Relaxed crystal structures

Cs2Ni2Mo3O12 (P213), relaxed in r2SCAN+U:
{"group": "P2_13", "cell": {"a": 10.776}, "sites": [["Cs", "4a", 0.0702, 0.0702, 0.0702], ["Cs", "4a", 0.2918, 0.2918, 0.2918], ["Ni", "4a", 0.5876, 0.5876, 0.5876], ["Ni", "4a", 0.8627, 0.8627, 0.8627], ["Mo", "12b", 0.0529, 0.7226, 0.1268], ["O", "12b", 0.0056, 0.5674, 0.1457], ["O", "12b", 0.0122, 0.9628, 0.7977], ["O", "12b", 0.0259, 0.8023, 0.2681], ["O", "12b", 0.08, 0.2102, 0.7351]]}

Li2Ni2Mo3O12 (C2/c), relaxed in r2SCAN+U:
{"group": "C2/c", "cell": {"a": 8.578, "b": 8.548, "c": 13.066, "beta": 107.88}, "sites": [["Ni", "4a", 0, 0, 0], ["Ni", "4d", 0.75, 0.25, 0], ["Mo", "4e", 0, 0.1298, 0.25], ["Mo", "8f", 0.1587, 0.3723, 0.071], ["Li", "8f", 0.829, 0.5046, 0.1763], ["O", "8f", 0.991, 0.2458, -0.0009], ["O", "8f", 0.2535, 0.5088, -0.0035], ["O", "8f", 0.3107, 0.2491, 0.1424], ["O", "8f", 0.088, 0.481, 0.1603], ["O", "8f", 0.0799, 0.0133, 0.165], ["O", "8f", 0.844, 0.2477, 0.1652]]}

Ni2Hf2Ti3O12 (Pc), relaxed in r2SCAN+U:
{"group": "Pc", "cell": {"a": 11.039, "b": 5.148, "c": 7.408, "beta": 97.09}, "sites": [["Hf", "2a", 0, -0.0032, 0], ["Hf", "2a", 0.3314, 0.0022, 0.6264], ["Ni", "2a", 0.1076, 0.498, 0.1655], ["Ni", "2a", 0.6054, 0.4937, 0.1356], ["Ti", "2a", 0.884, 0.51, 0.8059], ["Ti", "2a", 0.4164, 0.4899, 0.8427], ["Ti", "2a", 0.664, -0.0011, 0.3534], ["O", "2a", -0.0071, 0.805, 0.2482], ["O", "2a", 0.0612, 0.338, 0.4033], ["O", "2a", 0.1661, 0.8482, 0.5782], ["O", "2a", 0.2723, 0.334, 0.7402], ["O", "2a", 0.3467, 0.8219, 0.8848], ["O", "2a", 0.4254, 0.3467, 0.0776], ["O", "2a", 0.5041, 0.8065, 0.2457], ["O", "2a", 0.5829, 0.3292, 0.3851], ["O", "2a", 0.6625, 0.865, 0.5741], ["O", "2a", 0.7482, 0.3174, 0.7582], ["O", "2a", 0.8284, 0.8294, 0.892], ["O", "2a", 0.9208, 0.3548, 0.0712]]}

Na2Ni2(SO4)3 (C2/c), relaxed in r2SCAN+U:
{"group": "C2/c", "cell": {"a": 12.465, "b": 12.417, "c": 6.4, "beta": 114.16}, "sites": [["Ni", "8f", 0.7275, 0.1603, 0.1387], ["Na", "4e", 0.5, 0.7532, 0.75], ["Na", "4a", 0, 0, 0], ["S", "4e", 0, 0.7746, 0.75], ["S", "8f", 0.7497, 0.6039, 0.8621], ["O", "8f", 0.0883, 0.8474, 0.7219], ["O", "8f", 0.4471, 0.2065, 0.5441], ["O", "8f", 0.7613, 0.6736, 0.6785], ["O", "8f", 0.3029, 1.0006, 0.3587], ["O", "8f", 0.3755, 0.5935, 0.6845], ["O", "8f", 0.3146, 0.1594, 0.0827]]}

Na2Ni2(SO4)3 (C2/c), relaxed in r2SCAN+U:
{"group": "C2/c", "cell": {"a": 15.036, "b": 8.636, "c": 8.733, "beta": 124.27}, "sites": [["Ni", "8f", 0.0998, 0.245, 0.055], ["Na", "4d", 0.25, 0.25, 0.5], ["Na", "4e", 0.5, 0.8978, 0.25], ["S", "4e", 0, 0.0482, 0.25], ["S", "8f", 0.3543, 0.1059, 0.2613], ["O", "8f", 0.1554, 0.4342, 0.2397], ["O", "8f", 0.443, 0.4564, 0.0806], ["O", "8f", 0.2588, 0.18, 0.2343], ["O", "8f", 0.3711, 0.1407, 0.1147], ["O", "8f", 0.4485, 0.1569, 0.4443], ["O", "8f", 0.081, 0.1522, 0.2542]]}

Y2Ni2Te3O12 (C2/m), relaxed in r2SCAN+U:
{"group": "C2/m", "cell": {"a": 13.818, "b": 8.038, "c": 5.285, "beta": 112.64}, "sites": [["Ni", "4e", 0.25, 0.25, 0], ["Te", "2a", 0, 0, 0], ["Te", "4i", 0.2557, 0, 0.4748], ["Y", "4h", 0, 0.2296, 0.5], ["O", "4i", 0.2899, 0, 0.8568], ["O", "8j", 0.338, 0.1765, 0.4115], ["O", "8j", 0.0909, 0.1725, 0.9552], ["O", "4i", 0.0661, 0, 0.3899]]}

Li2Ni2(SO4)3 (C2/c), relaxed in r2SCAN+U:
{"group": "C2/c", "cell": {"a": 15.114, "b": 8.615, "c": 8.584, "beta": 125.62}, "sites": [["Ni", "8f", 0.1053, 0.2558, 0.0726], ["Li", "8f", 0.8134, 0.1305, 0.94], ["S", "4e", 0, 0.0498, 0.25], ["S", "8f", 0.3556, 0.1158, 0.2625], ["O", "8f", 0.1685, 0.4466, 0.2548], ["O", "8f", 0.442, 0.4578, 0.0719], ["O", "8f", 0.2679, 0.1977, 0.2609], ["O", "8f", 0.3562, 0.1621, 0.1005], ["O", "8f", 0.4568, 0.1537, 0.4479], ["O", "8f", 0.0867, 0.1483, 0.269]]}

Na2Ni2(SO4)3 (C2/c), relaxed in r2SCAN+U:
{"group": "C2/c", "cell": {"a": 14.913, "b": 8.7, "c": 8.765, "beta": 124.39}, "sites": [["Ni", "8f", 0.1043, 0.2558, 0.0474], ["Na", "8f", 0.8294, 0.087, 0.7973], ["S", "4e", 0, 0.0278, 0.25], ["S", "8f", 0.3484, 0.0865, 0.2279], ["O", "8f", 0.1496, 0.419, 0.2454], ["O", "8f", 0.4073, 0.4296, 0.112], ["O", "8f", 0.259, 0.1544, 0.2364], ["O", "8f", 0.3252, 0.1124, 0.0422], ["O", "8f", 0.4491, 0.1637, 0.3702], ["O", "8f", 0.0363, 0.12, 0.1547]]}

Ni2Ge3O6(CO3)2 (C2/m), relaxed in r2SCAN+U:
{"group": "C2/m", "cell": {"a": 14.828, "b": 7.72, "c": 4.89, "beta": 134.39}, "sites": [["Ni", "4f", 0.25, 0.25, 0.5], ["Ge", "2a", 0, 0, 0], ["C", "4i", 0.3623, 0, 0.4686], ["Ge", "4h", 0, 0.1873, 0.5], ["O", "4i", 0.3132, 0, 0.603], ["O", "8j", 0.378, 0.1473, 0.3852], ["O", "8j", 0.0897, 0.1764, 1.0042], ["O", "4i", 0.0948, 0, 0.5279]]}

Ni2Ge3O6(CO3)2 (C2/m), relaxed in HSE06:
{"group": "C2/m", "cell": {"a": 15.071, "b": 7.683, "c": 4.892, "beta": 134.7}, "sites": [["Ni", "4f", 0.25, 0.25, 0.5], ["Ge", "2a", 0, 0, 0], ["C", "4i", 0.3625, 0, 0.4611], ["Ge", "4h", 0, 0.1877, 0.5], ["O", "4i", 0.3113, 0, 0.5853], ["O", "8j", 0.38, 0.147, 0.3845], ["O", "8j", 0.0889, 0.177, 0.0062], ["O", "4i", 0.0928, 0, 0.5275]]}

Ni2Si3O6(CO3)2 (C2/m), relaxed in r2SCAN+U:
{"group": "C2/m", "cell": {"a": 14.769, "b": 7.48, "c": 4.638, "beta": 134.62}, "sites": [["Ni", "4f", 0.25, 0.25, 0.5], ["Si", "2a", 0, 0, 0], ["C", "4i", 0.371, 0, 0.4644], ["Si", "4h", 0, 0.1826, 0.5], ["O", "4i", 0.3199, 0, 0.5997], ["O", "8j", 0.3877, 0.1512, 0.3778], ["O", "8j", 0.0847, 0.1696, 0.002], ["O", "4i", 0.0904, 0, 0.5275]]}

Li2Ni2(SO4)3 (Pbcn), relaxed in r2SCAN+U:
{"group": "Pbcn", "cell": {"a": 12.1, "b": 8.539, "c": 8.66}, "sites": [["Li", "8d", 0.182, 0.215, 0.2241], ["Ni", "8d", 0.1117, 0.2527, 0.54], ["S", "4c", 0, 0.4542, 0.25], ["S", "8d", 0.1481, 0.1039, 0.8959], ["O", "8d", 0.0344, 0.144, 0.9316], ["O", "8d", 0.0634, 0.4538, 0.6394], ["O", "8d", 0.0798, 0.3496, 0.331], ["O", "8d", 0.1621, 0.0686, 0.3923], ["O", "8d", 0.1821, 0.1665, 0.7431], ["O", "8d", 0.222, 0.1698, 0.0167]]}
